Relaxed structures: Fm-3m Ir(111) on Pnnm CrB4(001)

4 cells of Ir(111) on 1 of CrB4(001), with [1-21] along [100]; the film is strained by +0.6% and +0.3% in the plane and −0.1% along its normal. The learned potential PET-MAD placed the film on the substrate, for up to three pairs of terminations. DFT then relaxed up to 6 Å on each side of the interface, with the rest of the substrate held and the rest of the film rigid, and the same atoms of each slab alone.

The interface (B28Cr7Ir24), relaxed in r2SCAN+rVV10:
59
Lattice="4.7061 0 0 0 5.4516 0 0 0 34.56" pbc="T T F"
Cr 0.002 0 6.682
B 3.712 1.749 6.66
B 0.652 2.087 6.735
B 4.056 3.367 6.737
B 1.001 3.704 6.656
B 3.082 0.711 7.901
B 1.283 0.981 7.935
B 3.425 4.471 7.935
B 1.622 4.74 7.907
Cr 2.355 2.726 7.989
Cr 0.001 0.001 9.395
B 3.628 1.735 9.381
B 0.756 2.022 9.38
B 3.95 3.431 9.381
B 1.079 3.717 9.381
B 3.121 0.717 10.788
B 1.292 0.982 10.788
Cr 2.353 2.726 10.788
B 3.414 4.47 10.788
B 1.585 4.734 10.788
Cr 4.705 -0.001 12.194
B 3.634 1.734 12.222
B 0.766 2.011 12.203
B 3.943 3.44 12.211
B 1.076 3.716 12.218
B 1.284 0.988 13.633
Cr 2.353 2.731 13.616
B 3.435 4.458 13.64
B 3.089 0.704 13.662
B 1.608 4.743 13.657
Cr 0.004 0.025 14.924
B 0.642 2.046 14.896
B 4.038 3.411 14.971
B 1.098 3.709 15.039
B 3.589 1.697 15.115
Ir 2.745 2.909 16.666
Ir 2.793 0.165 16.942
Ir 0.439 1.484 16.986
Ir 0.427 4.234 17.013
Ir 1.945 1.508 19.137
Ir 1.95 4.232 19.133
Ir 4.266 0.141 19.202
Ir 4.274 2.868 19.156
Ir 1.151 0.139 21.337
Ir 1.152 2.862 21.339
Ir 3.502 1.504 21.37
Ir 3.504 4.223 21.369
Ir 2.728 0.14 23.566
Ir 0.375 1.503 23.566
Ir 2.728 2.866 23.566
Ir 0.375 4.229 23.566
Ir 4.3 0.139 25.762
Ir 1.947 1.502 25.762
Ir 4.3 2.865 25.762
Ir 1.947 4.228 25.762
Ir 1.162 0.137 27.918
Ir 3.515 1.5 27.918
Ir 1.162 2.863 27.918
Ir 3.515 4.225 27.918

The strained slab of Fm-3m Ir(111) alone (Ir24), relaxed in r2SCAN+rVV10:
24
Lattice="4.7061 0 0 0 5.4516 0 0 0 24" pbc="T T F"
Ir 2.454 0.03 6.543
Ir 0.101 1.393 6.543
Ir 2.454 2.756 6.543
Ir 0.101 4.119 6.543
Ir 4.015 0.03 8.705
Ir 1.662 1.393 8.705
Ir 4.015 2.756 8.705
Ir 1.662 4.119 8.705
Ir 0.884 0.03 10.902
Ir 3.237 1.393 10.902
Ir 0.884 2.756 10.902
Ir 3.237 4.119 10.902
Ir 2.451 0.031 13.117
Ir 0.098 1.394 13.117
Ir 2.451 2.757 13.117
Ir 0.098 4.12 13.117
Ir 4.023 0.03 15.314
Ir 1.67 1.393 15.314
Ir 4.023 2.756 15.314
Ir 1.67 4.119 15.314
Ir 0.885 0.028 17.47
Ir 3.238 1.391 17.47
Ir 0.885 2.753 17.47
Ir 3.238 4.116 17.47
